Cubic MoFe3Te4 from first principles

MoFe3Te4 was built from MoCu3Te4 (P-43m; itself a constructed crystal) by replacing Cu by Fe.

We optimised the atoms and lattice with plane-wave PBEsol in VASP, keeping the symmetry. For comparison we relaxed it with the machine-learned potential MACE-MPA-0.

Computing times, on virtual CPUs of a shared Intel Xeon server
Method | k-points | One run
PBEsol (VASP) | 7×7×7 | not given
r2SCAN (VASP) | 7×7×7 | not given
MACE-MPA-0 | n/a | under 1 s on 1 CPU
PBEsol+DMFT (w2dynamics) | 6×6×6 | 12 min on 8 CPUs
One run is the wall time to compute the 8-atom cell from scratch, at fixed geometry with those k-points, plus any analysis of its bands, orbitals and charges, which differs between methods. DMFT's k-points and times are for primitive cells, which can have fewer atoms, and one run covers its bands and all the iterations of its loop.

The density of states is a broadened average over interpolated bands, and can be 20% or more from the value at the Fermi level itself. The spins were started parallel, and another order may lie lower.

The crystal is cubic, P-43m (No. 215), with a = 5.723 Å. Its sites are Fe 3c (0, 1/2, 1/2); Mo 1b (1/2, 1/2, 1/2); Te 4e (0.233, 0.233, 0.233).

At 0 K, MACE-MPA-0 finds a vibration that is very soft or unstable. In PBEsol it is unstable against its elements.

Property | PBEsol | MACE-MPA-0
Formation energy (eV/atom) | 0.119 | 0.086
Spin moment per atom (μB) | 0.98 | n/a
Volume per atom (Å³) | 23.43 | 25.47
Bulk modulus (GPa) | n/a | 17
Density of states at E_F (states/eV per atom) | 1.17 | n/a

It has no band gap in PBEsol, and the states at the Fermi level are mainly Fe d. The hybrid HSE06 in the program VASP has no result, as it failed a test of convergence. Dynamical mean-field theory (PBEsol+DMFT in w2dynamics; U = 6.6 eV and J = 0.82 eV on Fe d; U = 3.2 eV and J = 0.53 eV on Mo d; a static U of 2 eV on Te p) describes the paramagnet at 600 K. Such results depend on U and J, and some true Mott insulators stay metals. The paramagnet is a metal whose carriers scatter strongly off the large moments of Fe, so no mass enhancement is given. It has unscreened d moments of up to 2.4 μB.